Relaxed structures: Fm-3m CeO2(111) on Fm-3m CaF2(111)

1 cell of CeO2(111) on 1 of CaF2(111), with [01-1] along [10-1]; the film is strained by +0.1% and +0.1% in the plane and +0.1% along its normal. The learned potential PET-MAD placed the film on the substrate, for up to three pairs of terminations. DFT then relaxed up to 6 Å on each side of the interface, with the rest of the substrate held and the rest of the film rigid, and the same atoms of each slab alone.

The interface (6 Ca, 6 Ce, 12 F and 12 O atoms), relaxed in r2SCAN+rVV10:
36
Lattice="3.8374 0 0 -1.9187 3.3233 0 0 0 50.4" pbc="T T F"
F 0.004 0.002 7.204
Ca 1.921 1.106 8.013
F 0.004 2.216 8.803
F 1.919 1.107 10.345
Ca -0.004 2.215 11.129
F 1.919 3.322 11.918
F 0 2.216 13.489
Ca 0 0 14.272
F 1.919 1.108 15.056
F 0 0 16.622
Ca 1.919 1.108 17.405
F 0 2.216 18.189
F 1.918 1.109 19.752
Ca -0.001 2.216 20.533
F 3.836 0.001 21.311
F -0.003 2.218 22.883
Ca 3.834 0.002 23.662
F 1.915 1.11 24.403
O 3.833 0.003 26.071
Ce 1.915 1.112 26.848
O -0.005 2.218 27.633
O 1.914 1.111 29.18
Ce -0.005 2.219 29.966
O 3.832 0.003 30.749
O -0.006 2.219 32.309
Ce 3.832 0.003 33.092
O 1.913 1.111 33.876
O 3.832 0.003 35.442
Ce 1.913 1.111 36.226
O -0.006 2.219 37.009
O 1.913 1.111 38.569
Ce -0.008 2.218 39.343
O 3.832 0.005 40.138
O -0.006 2.221 41.657
Ce 3.833 0.004 42.455
O 1.914 1.115 43.207

The strained slab of Fm-3m CeO2(111) alone (6 Ce and 12 O atoms), relaxed in r2SCAN+rVV10:
18
Lattice="3.8374 0 0 -1.9187 3.3233 0 0 0 30.24" pbc="T T F"
O 3.828 0.005 6.56
Ce 1.909 1.114 7.319
O -0.009 2.221 8.106
O 1.909 1.113 9.626
Ce -0.009 2.221 10.424
O 3.828 0.005 11.206
O -0.01 2.221 12.77
Ce 3.828 0.005 13.553
O 1.909 1.113 14.336
O 3.828 0.005 15.903
Ce 1.909 1.113 16.686
O -0.01 2.221 17.47
O 1.909 1.113 19.03
Ce -0.013 2.22 19.804
O 3.828 0.007 20.598
O -0.01 2.223 22.118
Ce 3.829 0.006 22.916
O 1.91 1.117 23.668
